Relaxed structures from a DFT study of these cases:
- bis(ethylcyclopentadienyl)ruthenium adsorbed on a full inhibitor layer of butyltrihydroxysilane (bound by Si(nBu)(OH)3 → SiC4H11O3* + ½ H2; 5.6 per nm²) on bare TiN(100)
- the reaction [C4H10O3Si]H* + Ru(EtCp)2 → [C4H10O3Si]Ru(EtCp)* + EtCpH (Ru(EtCp)2 = bis(ethylcyclopentadienyl)ruthenium) at a full inhibitor layer of butyltrihydroxysilane (bound by Si(nBu)(OH)3 → SiC4H11O3* + ½ H2; 5.6 per nm²) on bare TiN(100)
- the reaction Ru(EtCp)2 → C14H17Ru* + H* (by C-H scission, on the surface's metal atoms; Ru(EtCp)2 = bis(ethylcyclopentadienyl)ruthenium) at a full inhibitor layer of butyltrihydroxysilane (bound by Si(nBu)(OH)3 → SiC4H11O3* + ½ H2; 5.6 per nm²) on bare TiN(100)
- bis(ethylcyclopentadienyl)ruthenium adsorbed on a full inhibitor layer of butyltrihydroxysilane (bound by Si(nBu)(OH)3 → SiC4H11O3* + ½ H2; 5.6 per nm²), less one molecule per cell, on bare TiN(100)
- the reaction [C4H10O3Si]H* + Ru(EtCp)2 → [C4H10O3Si]Ru(EtCp)* + EtCpH (Ru(EtCp)2 = bis(ethylcyclopentadienyl)ruthenium) at a full inhibitor layer of butyltrihydroxysilane (bound by Si(nBu)(OH)3 → SiC4H11O3* + ½ H2; 5.6 per nm²), less one molecule per cell, on bare TiN(100)

They can include metastable forms and reference structures, such as a clean host or a free molecule. Learned potentials proposed many of the starting structures, and made any amorphous part.

A slab (C50H117N80O27RuSi9Ti80), relaxed in r2SCAN+rVV10 with the first 80 atoms held:
364
Lattice="13.3585 0 0 0 13.3585 0 0 0 35" pbc="T T F"
N 0 0 6
N 6.679 0 6
Ti 4.676 0.668 6
Ti 11.355 0.668 6
N 2.672 1.336 6
N 9.351 1.336 6
Ti 0.668 2.004 6
Ti 7.347 2.004 6
N 5.343 2.672 6
N 12.023 2.672 6
Ti 3.34 3.34 6
Ti 10.019 3.34 6
N 1.336 4.008 6
N 8.015 4.008 6
Ti 6.011 4.676 6
Ti 12.691 4.676 6
N 4.008 5.343 6
N 10.687 5.343 6
Ti 2.004 6.011 6
Ti 8.683 6.011 6
N 0 6.679 6
N 6.679 6.679 6
Ti 4.676 7.347 6
Ti 11.355 7.347 6
N 2.672 8.015 6
N 9.351 8.015 6
Ti 0.668 8.683 6
Ti 7.347 8.683 6
N 5.343 9.351 6
N 12.023 9.351 6
Ti 3.34 10.019 6
Ti 10.019 10.019 6
N 1.336 10.687 6
N 8.015 10.687 6
Ti 6.011 11.355 6
Ti 12.691 11.355 6
N 4.008 12.023 6
N 10.687 12.023 6
Ti 2.004 12.691 6
Ti 8.683 12.691 6
Ti 0 0 8.112
Ti 6.679 0 8.112
N 4.676 0.668 8.112
N 11.355 0.668 8.112
Ti 2.672 1.336 8.112
Ti 9.351 1.336 8.112
N 0.668 2.004 8.112
N 7.347 2.004 8.112
Ti 5.343 2.672 8.112
Ti 12.023 2.672 8.112
N 3.34 3.34 8.112
N 10.019 3.34 8.112
Ti 1.336 4.008 8.112
Ti 8.015 4.008 8.112
N 6.011 4.676 8.112
N 12.691 4.676 8.112
Ti 4.008 5.343 8.112
Ti 10.687 5.343 8.112
N 2.004 6.011 8.112
N 8.683 6.011 8.112
Ti 0 6.679 8.112
Ti 6.679 6.679 8.112
N 4.676 7.347 8.112
N 11.355 7.347 8.112
Ti 2.672 8.015 8.112
Ti 9.351 8.015 8.112
N 0.668 8.683 8.112
N 7.347 8.683 8.112
Ti 5.343 9.351 8.112
Ti 12.023 9.351 8.112
N 3.34 10.019 8.112
N 10.019 10.019 8.112
Ti 1.336 10.687 8.112
Ti 8.015 10.687 8.112
N 6.011 11.355 8.112
N 12.691 11.355 8.112
Ti 4.008 12.023 8.112
Ti 10.687 12.023 8.112
N 2.004 12.691 8.112
N 8.683 12.691 8.112
N 0.004 0.001 10.238
Ti 4.685 0.676 10.248
Ti 11.367 0.687 10.208
N 9.351 1.334 10.231
Ti 0.672 2.005 10.245
Ti 7.346 2.006 10.225
Ti 3.341 3.34 10.232
Ti 10.013 3.34 10.236
N 1.338 4.008 10.25
Ti 6.01 4.681 10.242
Ti 12.692 4.66 10.228
N 10.689 5.338 10.243
Ti 1.999 6.014 10.242
Ti 8.685 6.008 10.218
N 6.678 6.679 10.248
Ti 4.67 7.346 10.219
Ti 11.368 7.339 10.222
N 2.67 8.018 10.248
N 9.357 8.006 10.237
Ti 0.668 8.68 10.225
Ti 7.34 8.678 10.211
N 12.025 9.35 10.235
Ti 3.326 10.031 10.237
Ti 10.017 9.996 10.209
Ti 12.719 11.348 10.226
Ti 6.012 11.358 10.223
N 10.686 12.02 10.23
Ti 2.012 12.698 10.228
Ti 8.656 12.698 10.222
N 6.676 0.003 10.264
N 2.677 1.338 10.274
N 5.345 2.678 10.254
N 12.022 2.672 10.268
N 8.013 4.009 10.265
N 4.005 5.346 10.268
N 0.001 6.674 10.266
N 5.334 9.356 10.25
N 1.34 10.689 10.267
N 8.016 10.683 10.254
N 4.011 12.03 10.253
N 7.347 8.682 12.243
Ti 10.676 12.015 12.195
Ti 13.355 -0.001 12.311
N 11.35 0.634 12.282
N 4.686 0.69 12.346
Ti 9.353 1.323 12.287
N 0.659 2.009 12.341
N 7.359 1.999 12.287
Ti 5.346 2.683 12.341
N 3.346 3.334 12.293
N 10.004 3.336 12.334
Ti 1.331 4.007 12.335
N 6.008 4.709 12.334
N 12.692 4.651 12.293
Ti 10.685 5.324 12.323
N 1.991 6.026 12.33
N 8.688 6.006 12.287
Ti 6.692 6.715 12.329
N 4.678 7.35 12.286
N 11.356 7.346 12.307
Ti 2.66 8.025 12.332
N 0.667 8.677 12.297
Ti 12.021 9.36 12.31
N 3.321 10.044 12.324
N 10.022 10.032 12.308
Ti 8.011 10.65 12.307
N 6.035 11.348 12.285
N 12.667 11.365 12.323
Ti 4.033 12.046 12.341
N 2.013 12.683 12.296
N 8.699 12.666 12.332
Ti 6.725 -0.001 12.448
Ti 2.674 1.335 12.444
Ti 12.005 2.647 12.431
Ti 8.018 4.022 12.421
Ti 4.015 5.364 12.43
Ti 13.348 6.68 12.427
Ti 9.403 8.008 12.35
Ti 5.304 9.36 12.382
Ti 1.326 10.703 12.424
O 9.348 8.053 14.302
O 5.183 9.399 14.333
O 0.148 0.046 14.431
O 6.761 0.002 14.396
O 2.536 1.212 14.418
O 11.779 2.428 14.403
O 7.879 3.984 14.397
O 1.514 4.085 14.438
O 3.86 5.327 14.394
O 10.84 5.349 14.429
O 13.181 6.589 14.403
O 6.884 7.18 14.444
O 2.86 8.139 14.437
O 12.116 9.388 14.424
O 1.088 10.686 14.435
O 4.372 12.132 14.438
O 9.441 1.17 14.455
O 5.488 2.888 14.462
O 7.618 9.918 14.675
H 6.625 9.999 14.654
H 8.582 0.821 14.768
H 10.458 4.569 14.945
H 12.941 12.749 14.915
H 5.153 2.088 14.999
H 1.106 3.321 14.974
H 2.462 7.379 14.99
Si 7.952 8.322 15.044
H 11.738 8.605 14.961
H 3.887 11.43 14.992
H 6.612 6.43 15.059
H 12.98 2.324 15.242
H 8.978 3.68 15.217
H 5.079 5.316 15.221
H 0.983 6.428 15.238
H 10.325 7.704 15.241
H 2.31 10.506 15.238
H 3.778 1.003 15.257
Si 2.615 4.931 15.343
Si 3.969 9.009 15.307
Si 13.199 10.23 15.335
Si 5.507 12.967 15.324
Si 1.273 0.855 15.354
Si 10.534 2.07 15.365
Si 6.597 3.744 15.353
Si 11.935 6.185 15.352
O 5.949 5.199 15.748
O 4.656 0.953 15.771
O 0.497 2.245 15.773
O 9.818 3.471 15.788
O 1.85 6.318 15.786
O 11.171 7.557 15.823
O 3.185 10.387 15.756
H 11.356 11.434 15.81
O 12.306 11.586 15.772
H 7.439 1.838 16.6
H 3.421 3.012 16.606
H 12.64 4.227 16.641
H 5.016 7.22 16.602
H 0.715 8.35 16.593
H 6.399 11.066 16.551
H 2.167 12.325 16.611
H 11.482 0.216 16.655
C 4.563 8.186 16.847
C 6.068 12.067 16.848
C 11.074 1.2 16.903
C 7.077 2.832 16.902
C 3.126 4.032 16.878
C 12.396 5.266 16.885
C 8.129 8.037 16.871
C 0.383 9.357 16.874
C 1.81 13.324 16.886
H 8.752 7.138 16.982
H 2.716 0.496 17.209
H 4.053 4.518 17.207
H 5.4 8.825 17.166
H 9.762 9.411 17.232
H 1.301 9.87 17.186
H 6.993 12.576 17.16
H 11.937 1.772 17.265
H 7.967 3.348 17.279
H 13.33 5.701 17.256
H 7.167 7.776 17.322
H 8.176 10.11 17.496
H 10.391 4.915 17.64
C 8.765 9.197 17.641
H 9.183 0.503 17.729
H 5.18 2.162 17.722
H 4.21 11.422 17.749
H 1.212 3.51 17.757
H 2.758 7.403 17.757
H 11.867 8.772 17.805
H 13.303 12.695 17.805
C 10.062 1.081 18.044
C 11.344 5.318 17.998
C 3.614 8.025 18.034
C 5.111 11.974 18.038
C 6.083 2.673 18.057
C 2.143 3.998 18.055
C 12.799 9.274 18.08
C 0.859 13.229 18.081
H 9.689 2.077 18.306
H 1.877 5.023 18.341
H 11.154 6.362 18.274
H 3.205 9.002 18.318
H 4.774 12.977 18.323
H 0.546 0.876 18.385
H 5.767 3.664 18.401
H 12.532 10.287 18.407
H 7.03 0.921 18.838
H 12.033 3.515 18.939
H 4.779 6.456 18.921
H 0.389 7.526 18.88
H 6.152 10.32 18.933
H 1.842 11.525 18.94
H 3.027 2.265 18.958
H 10.973 12.761 19.029
C 8.887 8.917 19.134
C 6.697 1.894 19.217
C 11.778 4.541 19.234
C 4.328 7.408 19.231
C 0.097 8.522 19.235
C 5.751 11.293 19.245
C 10.673 0.427 19.28
C 2.72 3.273 19.265
H 9.506 8.025 19.286
C 1.513 12.521 19.263
H 11.6 0.955 19.532
H 5.166 8.061 19.509
H 7.895 8.659 19.525
H 1.032 9.028 19.502
H 10.442 10.372 19.529
H 2.427 13.061 19.54
H 7.605 2.408 19.552
H 3.637 3.779 19.59
H 12.704 4.978 19.627
H 6.617 11.884 19.57
H 8.806 10.974 19.796
H 9.788 4.056 19.936
C 9.453 10.1 19.904
H 4.854 1.149 20.09
H 0.831 2.656 20.137
H 3.93 10.499 20.111
H 6.367 4.677 20.176
H 2.591 6.527 20.181
H 11.642 7.87 20.234
H 13.05 11.842 20.228
C 10.707 4.516 20.311
H 8.798 13.29 20.26
C 5.76 1.678 20.398
C 1.748 3.174 20.431
C 3.43 7.182 20.436
C 4.792 11.099 20.411
C 9.749 0.42 20.488
C 12.576 8.387 20.47
C 0.603 12.394 20.476
H 10.443 5.526 20.638
H 0.301 0.018 20.846
H 9.526 1.44 20.811
H 1.459 4.166 20.791
H 3.011 8.125 20.8
H 4.415 12.058 20.775
H 5.453 2.623 20.852
H 12.318 9.365 20.882
C 6.966 5.036 20.998
H 6.595 7.237 20.95
H 9.551 9.887 20.971
H 6.243 1.081 21.177
H 11.023 3.954 21.193
H 5.276 10.592 21.249
H 2.185 2.628 21.271
H 3.987 6.718 21.252
H 13.081 7.817 21.253
H 1.099 11.866 21.294
H 10.201 13.25 21.331
C 7.094 6.397 21.406
H 7.893 3.168 21.821
C 7.774 4.24 21.868
H 7.319 9.174 22.109
H 3.44 4.634 22.453
C 7.984 6.459 22.525
H 9.421 7.997 22.748
C 8.402 5.117 22.804
Ru 6.248 5.225 23.05
C 7.489 8.861 23.141
C 8.47 7.697 23.209
C 4.117 4.795 23.278
H 9.088 4.828 23.587
H 3.988 7.004 23.628
H 6.525 8.574 23.567
H 4.879 2.736 23.699
H 7.869 9.726 23.688
C 4.879 3.787 23.945
C 4.41 6.048 23.898
H 8.7 7.459 24.251
H 7.797 2.697 24.537
C 5.352 5.809 24.944
C 5.652 4.408 24.98
H 6.486 1.706 25.177
C 7.221 2.471 25.436
H 5.77 6.554 25.606
C 6.548 3.729 25.968
H 7.892 2.043 26.181
H 7.306 4.446 26.298
H 5.96 3.476 26.86

A slab (C50H117N80O27RuSi9Ti80), relaxed in r2SCAN+rVV10 with the first 80 atoms held:
364
Lattice="13.3585 0 0 0 13.3585 0 0 0 35" pbc="T T F"
N 0 0 6
N 6.679 0 6
Ti 4.676 0.668 6
Ti 11.355 0.668 6
N 2.672 1.336 6
N 9.351 1.336 6
Ti 0.668 2.004 6
Ti 7.347 2.004 6
N 5.343 2.672 6
N 12.023 2.672 6
Ti 3.34 3.34 6
Ti 10.019 3.34 6
N 1.336 4.008 6
N 8.015 4.008 6
Ti 6.011 4.676 6
Ti 12.691 4.676 6
N 4.008 5.343 6
N 10.687 5.343 6
Ti 2.004 6.011 6
Ti 8.683 6.011 6
N 0 6.679 6
N 6.679 6.679 6
Ti 4.676 7.347 6
Ti 11.355 7.347 6
N 2.672 8.015 6
N 9.351 8.015 6
Ti 0.668 8.683 6
Ti 7.347 8.683 6
N 5.343 9.351 6
N 12.023 9.351 6
Ti 3.34 10.019 6
Ti 10.019 10.019 6
N 1.336 10.687 6
N 8.015 10.687 6
Ti 6.011 11.355 6
Ti 12.691 11.355 6
N 4.008 12.023 6
N 10.687 12.023 6
Ti 2.004 12.691 6
Ti 8.683 12.691 6
Ti 0 0 8.112
Ti 6.679 0 8.112
N 4.676 0.668 8.112
N 11.355 0.668 8.112
Ti 2.672 1.336 8.112
Ti 9.351 1.336 8.112
N 0.668 2.004 8.112
N 7.347 2.004 8.112
Ti 5.343 2.672 8.112
Ti 12.023 2.672 8.112
N 3.34 3.34 8.112
N 10.019 3.34 8.112
Ti 1.336 4.008 8.112
Ti 8.015 4.008 8.112
N 6.011 4.676 8.112
N 12.691 4.676 8.112
Ti 4.008 5.343 8.112
Ti 10.687 5.343 8.112
N 2.004 6.011 8.112
N 8.683 6.011 8.112
Ti 0 6.679 8.112
Ti 6.679 6.679 8.112
N 4.676 7.347 8.112
N 11.355 7.347 8.112
Ti 2.672 8.015 8.112
Ti 9.351 8.015 8.112
N 0.668 8.683 8.112
N 7.347 8.683 8.112
Ti 5.343 9.351 8.112
Ti 12.023 9.351 8.112
N 3.34 10.019 8.112
N 10.019 10.019 8.112
Ti 1.336 10.687 8.112
Ti 8.015 10.687 8.112
N 6.011 11.355 8.112
N 12.691 11.355 8.112
Ti 4.008 12.023 8.112
Ti 10.687 12.023 8.112
N 2.004 12.691 8.112
N 8.683 12.691 8.112
N 0.004 0.001 10.238
Ti 4.685 0.676 10.249
Ti 11.367 0.688 10.209
N 9.352 1.334 10.231
Ti 0.672 2.005 10.245
Ti 7.346 2.007 10.225
Ti 3.341 3.34 10.232
Ti 10.013 3.34 10.236
Ti 6.01 4.681 10.241
Ti 12.692 4.66 10.229
N 10.69 5.338 10.243
Ti 1.998 6.014 10.242
Ti 8.685 6.008 10.218
N 6.679 6.679 10.249
Ti 4.67 7.346 10.22
Ti 11.369 7.339 10.222
N 2.67 8.018 10.249
N 9.357 8.006 10.237
Ti 0.668 8.679 10.226
Ti 7.34 8.679 10.211
N 12.025 9.35 10.235
Ti 3.325 10.032 10.237
Ti 10.017 9.997 10.209
Ti 12.719 11.348 10.226
Ti 6.012 11.358 10.223
N 10.686 12.02 10.23
Ti 2.012 12.698 10.229
Ti 8.656 12.698 10.222
N 6.676 0.003 10.264
N 2.677 1.338 10.274
N 5.345 2.678 10.254
N 12.022 2.672 10.269
N 1.338 4.008 10.25
N 8.013 4.009 10.265
N 4.005 5.346 10.269
N 0.001 6.674 10.267
N 5.334 9.356 10.25
N 1.339 10.689 10.267
N 8.016 10.683 10.254
N 4.012 12.03 10.253
N 7.347 8.682 12.241
Ti 10.676 12.015 12.196
Ti 13.355 -0.001 12.312
N 11.35 0.634 12.282
N 4.686 0.69 12.346
Ti 9.353 1.323 12.287
N 0.659 2.009 12.341
N 7.36 2 12.287
Ti 5.347 2.684 12.341
N 3.347 3.334 12.293
N 10.005 3.336 12.334
Ti 1.33 4.007 12.335
N 6.008 4.709 12.333
N 12.692 4.651 12.294
Ti 10.685 5.325 12.323
N 1.991 6.027 12.33
N 8.688 6.007 12.286
Ti 6.692 6.715 12.328
N 4.678 7.35 12.286
N 11.356 7.347 12.307
Ti 2.659 8.025 12.332
Ti 9.404 8.008 12.35
N 0.667 8.677 12.298
Ti 12.022 9.361 12.31
N 3.321 10.044 12.324
N 10.022 10.032 12.306
Ti 8.011 10.65 12.31
N 6.035 11.348 12.284
N 12.667 11.366 12.323
Ti 4.033 12.046 12.341
N 2.014 12.683 12.296
N 8.699 12.666 12.332
Ti 6.726 0 12.447
Ti 2.674 1.335 12.445
Ti 12.005 2.646 12.433
Ti 8.019 4.022 12.422
Ti 4.015 5.364 12.431
Ti 13.347 6.681 12.43
Ti 5.303 9.36 12.381
Ti 1.326 10.703 12.424
O 9.348 8.058 14.3
O 5.185 9.401 14.331
O 0.148 0.046 14.432
O 6.762 0.003 14.395
O 2.536 1.212 14.418
O 11.779 2.428 14.403
O 7.881 3.987 14.395
O 1.514 4.085 14.438
O 3.86 5.327 14.395
O 10.838 5.35 14.43
O 13.179 6.588 14.406
O 6.885 7.186 14.444
O 2.861 8.139 14.437
O 12.116 9.394 14.424
O 1.089 10.685 14.435
O 4.373 12.133 14.436
O 9.441 1.171 14.455
O 5.49 2.89 14.462
H 6.628 10.011 14.644
O 7.621 9.928 14.659
H 8.582 0.821 14.768
H 10.457 4.57 14.944
H 12.945 12.749 14.919
H 5.155 2.09 14.999
H 1.105 3.322 14.975
H 2.463 7.38 14.991
Si 7.951 8.332 15.039
H 11.738 8.61 14.959
H 3.886 11.431 14.991
H 6.614 6.437 15.06
H 12.981 2.325 15.245
H 8.98 3.68 15.219
H 5.079 5.32 15.22
H 0.983 6.427 15.241
H 10.326 7.707 15.244
H 2.311 10.508 15.234
H 3.779 1.004 15.257
Si 2.615 4.93 15.344
Si 3.971 9.011 15.305
Si 13.204 10.226 15.338
Si 5.508 12.967 15.323
Si 1.273 0.856 15.357
Si 10.534 2.069 15.365
Si 6.598 3.748 15.351
Si 11.932 6.186 15.355
O 5.95 5.204 15.745
O 4.658 0.953 15.77
O 0.497 2.246 15.775
O 9.818 3.47 15.789
O 1.85 6.317 15.788
O 11.17 7.56 15.824
O 3.187 10.39 15.753
O 12.322 11.586 15.787
H 11.375 11.435 15.865
H 6.405 11.065 16.545
H 7.444 1.844 16.595
H 3.408 3.007 16.613
H 5.022 7.227 16.605
H 0.696 8.327 16.588
H 2.153 12.321 16.616
H 11.481 0.215 16.657
H 12.601 4.22 16.655
C 4.565 8.192 16.846
C 6.07 12.065 16.844
C 11.074 1.199 16.904
C 7.08 2.836 16.899
C 3.123 4.032 16.88
C 12.376 5.265 16.893
C 8.127 8.06 16.868
C 0.386 9.341 16.87
C 1.811 13.325 16.889
H 8.738 7.154 16.985
H 2.725 0.487 17.204
H 4.055 4.51 17.206
H 5.398 8.835 17.166
H 9.779 9.415 17.214
H 1.315 9.836 17.176
H 6.994 12.575 17.157
H 11.938 1.771 17.265
H 7.969 3.353 17.278
H 13.316 5.682 17.27
H 7.163 7.817 17.322
H 8.204 10.137 17.477
H 10.35 4.979 17.62
C 8.781 9.218 17.627
H 9.186 0.501 17.733
H 5.181 2.167 17.714
H 4.218 11.408 17.746
H 1.208 3.526 17.768
H 2.759 7.407 17.753
H 11.862 8.801 17.813
H 13.301 12.726 17.823
C 10.062 1.084 18.045
C 11.312 5.345 17.995
C 3.614 8.031 18.031
C 5.114 11.966 18.035
C 6.087 2.673 18.053
C 2.142 4.014 18.059
C 12.809 9.277 18.082
C 0.866 13.247 18.091
H 9.685 2.08 18.3
H 1.881 5.043 18.334
H 11.156 6.393 18.274
H 3.203 9.008 18.312
H 4.769 12.967 18.317
H 0.57 0.9 18.395
H 5.775 3.662 18.404
H 12.571 10.296 18.415
H 7.047 0.919 18.818
H 11.912 3.51 18.936
H 4.782 6.466 18.92
H 0.354 7.501 18.873
H 6.17 10.323 18.931
H 1.826 11.529 18.948
H 3.017 2.286 18.984
H 10.975 12.774 19.044
C 8.904 8.948 19.122
C 6.697 1.883 19.206
C 11.696 4.545 19.233
C 4.326 7.417 19.228
C 0.094 8.505 19.231
C 5.76 11.293 19.242
C 10.675 0.442 19.285
C 2.718 3.3 19.277
H 9.513 8.05 19.279
C 1.518 12.532 19.27
H 11.602 0.972 19.533
H 5.161 8.072 19.51
H 7.91 8.706 19.517
H 1.046 8.984 19.49
H 10.478 10.386 19.499
H 2.444 13.056 19.536
H 7.593 2.403 19.563
H 3.639 3.805 19.592
H 12.633 4.942 19.642
H 6.621 11.891 19.567
H 8.851 11.013 19.762
H 9.675 4.143 19.909
C 9.486 10.132 19.879
H 4.853 1.099 20.043
H 3.945 10.483 20.107
H 0.827 2.71 20.164
H 2.586 6.535 20.171
H 11.631 7.905 20.247
H 6.232 4.598 20.294
C 10.609 4.56 20.296
H 13.052 11.891 20.255
H 8.802 13.31 20.273
C 5.746 1.639 20.369
C 1.748 3.227 20.448
C 3.425 7.188 20.431
C 4.803 11.091 20.408
C 9.752 0.445 20.495
C 12.582 8.395 20.474
C 0.616 12.427 20.491
H 10.387 5.578 20.628
H 9.526 1.468 20.807
H 5.415 2.576 20.822
H 1.467 4.226 20.791
H 3.006 8.131 20.796
H 4.416 12.046 20.772
H 0.336 0.058 20.86
H 6.614 7.182 20.905
H 12.355 9.381 20.887
H 9.584 9.929 20.947
C 6.868 4.97 21.083
H 6.224 1.044 21.153
H 10.891 3.98 21.178
H 3.981 6.722 21.245
H 5.291 10.587 21.246
H 2.184 2.692 21.296
H 13.078 7.812 21.253
H 1.11 11.894 21.307
H 10.206 13.285 21.342
C 7.077 6.345 21.405
H 7.702 3.104 22.01
C 7.646 4.183 21.989
H 7.388 9.137 21.993
C 7.987 6.425 22.507
H 3.369 4.829 22.564
H 9.485 7.92 22.594
H 4.443 2.297 22.899
C 8.333 5.081 22.864
C 7.605 8.872 23.03
Ru 6.195 5.323 23.121
C 8.546 7.676 23.109
C 4.053 5.018 23.379
H 6.656 8.645 23.522
H 8.045 9.749 23.507
H 4.046 7.255 23.553
H 9.003 4.8 23.664
C 4.412 6.301 23.901
C 4.603 2.534 23.954
C 4.762 4.012 24.111
H 5.531 2.035 24.249
H 8.814 7.478 24.151
H 2.497 2.468 24.475
H 3.328 0.918 24.661
C 3.434 1.998 24.782
C 5.345 6.096 24.965
C 5.559 4.687 25.094
H 5.808 6.868 25.561
H 3.578 2.209 25.843
H 6.216 4.206 25.804
